Relaxed structures: Fm-3m Co2MnSn(100) on R3m ZrCl2(0001)

3 cells of Co2MnSn(100) on 5 of ZrCl2(0001), with [001] along [10-10]; the film is strained by −1.1% and −4.8% in the plane and +3.3% along its normal. The learned potential PET-MAD placed the film on the substrate, for up to three pairs of terminations. DFT then relaxed up to 6 Å on each side of the interface, with the rest of the substrate held and the rest of the film rigid, and the same atoms of each slab alone.

The interface (40 Cl, 24 Co, 12 Mn, 12 Sn and 20 Zr atoms), relaxed in r2SCAN+rVV10:
108
Lattice="0 5.8697 0 -8.4722 -2.9349 0 0 0 50.4" pbc="T T F"
Cl -6.777 -1.958 7.25
Cl -5.083 0.977 7.25
Cl -1.694 0.977 7.25
Cl -3.389 3.912 7.25
Cl 0 3.912 7.25
Zr -6.778 0 8.967
Zr -3.389 0 8.967
Zr -0.001 0 8.967
Zr -5.084 2.935 8.967
Zr -1.695 2.935 8.967
Cl -6.778 -1.957 10.681
Cl -5.083 0.978 10.681
Cl -1.694 0.978 10.681
Cl -3.389 3.913 10.681
Cl 0 3.913 10.681
Cl -6.778 0 13.704
Cl -3.389 0 13.704
Cl 0 0 13.704
Cl -5.083 2.935 13.704
Cl -1.694 2.935 13.704
Zr -5.083 -0.978 15.418
Zr -6.778 1.957 15.418
Zr -3.389 1.957 15.418
Zr 0 1.957 15.418
Zr -1.694 4.891 15.418
Cl -6.778 0 17.133
Cl -3.389 0 17.133
Cl 0 0 17.133
Cl -5.083 2.935 17.133
Cl -1.694 2.935 17.133
Cl -5.083 -0.978 20.179
Cl -6.778 1.957 20.179
Cl -3.389 1.957 20.179
Cl 0 1.957 20.179
Cl -1.694 4.891 20.179
Zr -6.778 -1.957 21.892
Zr -5.083 0.978 21.892
Zr -1.694 0.978 21.892
Zr -3.389 3.913 21.892
Zr 0 3.913 21.892
Cl -5.083 -0.978 23.607
Cl -6.778 1.957 23.607
Cl -3.389 1.957 23.607
Cl 0 1.957 23.607
Cl -1.694 4.891 23.607
Cl -6.779 -1.964 26.606
Cl -8.47 0.957 26.609
Cl -5.085 0.951 26.611
Cl -1.697 0.959 26.607
Cl -3.388 3.903 26.605
Zr -6.78 -0.018 28.331
Zr -3.385 -0.018 28.327
Zr -8.469 2.917 28.316
Zr -5.084 2.917 28.311
Zr -1.7 2.917 28.318
Cl -5.074 0.981 30.048
Cl -6.763 -1.98 30.06
Cl -1.653 0.968 30.055
Cl -3.415 3.892 30.059
Cl -0.043 3.908 30.055
Co -6.595 -1.96 32.466
Co -1.007 0.94 32.481
Co -3.701 3.918 32.466
Co -0.828 3.877 32.492
Co -6.529 0.978 32.577
Co -3.808 0.985 32.557
Sn -2.328 2.446 34.143
Sn -7.986 2.453 34.149
Mn -7.98 -0.507 34.2
Sn -5.155 -0.532 34.163
Mn -2.333 -0.505 34.197
Mn -5.156 2.445 34.212
Co -6.573 -1.97 35.712
Co -6.57 0.967 35.698
Co -3.743 0.968 35.698
Co -0.925 0.968 35.702
Co -3.738 3.899 35.71
Co -0.918 3.902 35.7
Sn -7.982 -0.499 37.247
Mn -5.156 -0.501 37.238
Sn -2.332 -0.5 37.246
Mn -7.981 2.434 37.238
Sn -5.156 2.43 37.247
Mn -2.332 2.434 37.239
Co -6.568 -1.969 38.77
Co -6.568 0.966 38.77
Co -3.744 0.966 38.77
Co -0.92 0.966 38.77
Co -3.744 3.901 38.77
Co -0.92 3.901 38.77
Mn -7.981 -0.501 40.302
Sn -5.157 -0.501 40.302
Mn -2.332 -0.501 40.302
Sn -7.981 2.434 40.302
Mn -5.157 2.434 40.302
Sn -2.332 2.434 40.302
Co -6.568 -1.969 41.835
Co -6.568 0.966 41.835
Co -3.744 0.966 41.835
Co -0.92 0.966 41.835
Co -3.744 3.901 41.835
Co -0.92 3.901 41.835
Sn -7.981 -0.501 43.367
Mn -5.157 -0.501 43.367
Sn -2.332 -0.501 43.367
Mn -7.981 2.434 43.367
Sn -5.157 2.434 43.367
Mn -2.332 2.434 43.367

The strained slab of Fm-3m Co2MnSn(100) alone (24 Co, 12 Mn and 12 Sn atoms), relaxed in r2SCAN+rVV10:
48
Lattice="0 5.8697 0 -8.4722 -2.9349 0 0 0 24" pbc="T T F"
Co -6.569 -1.984 6.507
Co -6.567 0.953 6.508
Co -3.745 0.951 6.507
Co -0.919 0.953 6.508
Co -3.744 3.888 6.508
Co -0.921 3.886 6.507
Sn -5.157 -0.516 8.149
Sn -7.981 2.419 8.149
Sn -2.333 2.419 8.149
Mn -7.981 -0.516 8.202
Mn -2.333 -0.516 8.202
Mn -5.157 2.419 8.202
Co -6.569 -1.984 9.698
Co -6.569 0.952 9.699
Co -3.745 0.951 9.698
Co -0.921 0.952 9.699
Co -3.745 3.886 9.699
Co -0.921 3.886 9.698
Sn -7.981 -0.516 11.242
Mn -5.157 -0.516 11.236
Sn -2.333 -0.516 11.242
Mn -7.981 2.419 11.236
Sn -5.157 2.419 11.242
Mn -2.333 2.419 11.236
Co -6.569 -1.983 12.766
Co -6.569 0.951 12.766
Co -3.745 0.951 12.766
Co -0.921 0.951 12.766
Co -3.745 3.886 12.766
Co -0.921 3.886 12.766
Mn -7.981 -0.516 14.299
Sn -5.157 -0.516 14.299
Mn -2.333 -0.516 14.299
Sn -7.981 2.419 14.299
Mn -5.157 2.419 14.299
Sn -2.333 2.419 14.299
Co -6.569 -1.983 15.831
Co -6.569 0.951 15.831
Co -3.745 0.951 15.831
Co -0.921 0.951 15.831
Co -3.745 3.886 15.831
Co -0.921 3.886 15.831
Sn -7.981 -0.516 17.363
Mn -5.157 -0.516 17.363
Sn -2.333 -0.516 17.363
Mn -7.981 2.419 17.363
Sn -5.157 2.419 17.363
Mn -2.333 2.419 17.363

The interface (40 Cl, 24 Co, 12 Mn, 12 Sn and 20 Zr atoms), relaxed in r2SCAN+rVV10:
108
Lattice="0 5.8697 0 -8.4722 -2.9349 0 0 0 50.4" pbc="T T F"
Cl -6.777 -1.958 6.864
Cl -5.083 0.977 6.864
Cl -1.694 0.977 6.864
Cl -3.389 3.912 6.864
Cl 0 3.912 6.864
Zr -6.778 0 8.582
Zr -3.389 0 8.582
Zr -0.001 0 8.582
Zr -5.084 2.935 8.582
Zr -1.695 2.935 8.582
Cl -6.778 -1.957 10.295
Cl -5.083 0.978 10.295
Cl -1.694 0.978 10.295
Cl -3.389 3.913 10.295
Cl 0 3.913 10.295
Cl -6.778 0 13.319
Cl -3.389 0 13.319
Cl 0 0 13.319
Cl -5.083 2.935 13.319
Cl -1.694 2.935 13.319
Zr -5.083 -0.978 15.033
Zr -6.778 1.957 15.033
Zr -3.389 1.957 15.033
Zr 0 1.957 15.033
Zr -1.694 4.891 15.033
Cl -6.778 0 16.747
Cl -3.389 0 16.747
Cl 0 0 16.747
Cl -5.083 2.935 16.747
Cl -1.694 2.935 16.747
Cl -5.083 -0.978 19.793
Cl -6.778 1.957 19.793
Cl -3.389 1.957 19.793
Cl 0 1.957 19.793
Cl -1.694 4.891 19.793
Zr -6.778 -1.957 21.507
Zr -5.083 0.978 21.507
Zr -1.694 0.978 21.507
Zr -3.389 3.913 21.507
Zr 0 3.913 21.507
Cl -5.083 -0.978 23.221
Cl -6.778 1.957 23.221
Cl -3.389 1.957 23.221
Cl 0 1.957 23.221
Cl -1.694 4.891 23.221
Cl -6.767 -1.936 26.219
Cl -5.069 1.004 26.234
Cl -1.704 1.003 26.231
Cl -3.388 3.941 26.242
Cl -0.004 3.933 26.217
Zr -6.773 0.025 27.923
Zr 0.001 0.025 27.92
Zr -5.079 2.959 27.947
Zr -1.695 2.959 27.942
Zr -3.387 0.023 27.959
Cl -6.789 -1.928 29.624
Cl -8.46 1.007 29.619
Cl -5.098 1.002 29.664
Cl -1.672 1.003 29.656
Cl -3.384 3.933 29.685
Sn -6.09 -1.991 33.014
Sn -3.272 0.944 32.996
Sn -0.452 3.878 33.018
Mn -3.272 3.879 33.138
Mn -6.091 0.944 33.154
Mn -0.451 0.945 33.157
Co -7.506 -0.524 34.59
Co -4.68 -0.522 34.596
Co -1.864 -0.522 34.592
Co -7.507 2.412 34.592
Co -4.679 2.41 34.593
Co -1.864 2.41 34.595
Mn -6.094 -1.991 36.143
Mn -3.271 0.945 36.143
Mn -0.448 3.879 36.143
Sn -6.096 0.944 36.164
Sn -0.447 0.945 36.164
Sn -3.271 3.879 36.168
Co -7.507 -0.523 37.685
Co -4.684 -0.522 37.684
Co -1.858 -0.521 37.685
Co -7.507 2.412 37.684
Co -4.684 2.411 37.686
Co -1.858 2.411 37.684
Sn -6.095 -1.99 39.212
Mn -6.095 0.945 39.212
Sn -3.271 0.945 39.212
Mn -0.447 0.945 39.212
Mn -3.271 3.88 39.212
Sn -0.447 3.88 39.212
Co -7.507 -0.522 40.744
Co -4.683 -0.522 40.744
Co -1.859 -0.522 40.744
Co -7.507 2.412 40.744
Co -4.683 2.412 40.744
Co -1.859 2.412 40.744
Mn -6.095 -1.99 42.276
Sn -6.095 0.945 42.276
Mn -3.271 0.945 42.276
Sn -0.447 0.945 42.276
Sn -3.271 3.88 42.276
Mn -0.447 3.88 42.276
Co -7.507 -0.522 43.809
Co -4.683 -0.522 43.809
Co -1.859 -0.522 43.809
Co -7.507 2.412 43.809
Co -4.683 2.412 43.809
Co -1.859 2.412 43.809

The strained slab of Fm-3m Co2MnSn(100) alone (24 Co, 12 Mn and 12 Sn atoms), relaxed in r2SCAN+rVV10:
48
Lattice="0 5.8697 0 -8.4722 -2.9349 0 0 0 24" pbc="T T F"
Sn -6.093 -1.98 6.526
Sn -3.269 0.955 6.526
Sn -0.445 3.89 6.526
Mn -6.093 0.955 6.72
Mn -0.445 0.955 6.72
Mn -3.269 3.89 6.72
Co -7.505 -0.512 8.148
Co -4.681 -0.512 8.149
Co -1.857 -0.512 8.148
Co -7.505 2.423 8.149
Co -4.681 2.423 8.148
Co -1.857 2.422 8.149
Mn -6.093 -1.98 9.691
Sn -6.093 0.955 9.72
Mn -3.269 0.955 9.691
Sn -0.445 0.955 9.72
Sn -3.269 3.89 9.72
Mn -0.445 3.89 9.691
Co -7.505 -0.512 11.24
Co -4.681 -0.512 11.239
Co -1.857 -0.512 11.241
Co -7.505 2.423 11.239
Co -4.681 2.423 11.241
Co -1.857 2.423 11.239
Sn -6.093 -1.979 12.766
Mn -6.093 0.956 12.766
Sn -3.269 0.956 12.766
Mn -0.445 0.956 12.766
Mn -3.269 3.89 12.766
Sn -0.445 3.89 12.766
Co -7.505 -0.512 14.299
Co -4.681 -0.512 14.299
Co -1.857 -0.512 14.299
Co -7.505 2.423 14.299
Co -4.681 2.423 14.299
Co -1.857 2.423 14.299
Mn -6.093 -1.979 15.831
Sn -6.093 0.956 15.831
Mn -3.269 0.956 15.831
Sn -0.445 0.956 15.831
Sn -3.269 3.89 15.831
Mn -0.445 3.89 15.831
Co -7.505 -0.512 17.363
Co -4.681 -0.512 17.363
Co -1.857 -0.512 17.363
Co -7.505 2.423 17.363
Co -4.681 2.423 17.363
Co -1.857 2.423 17.363
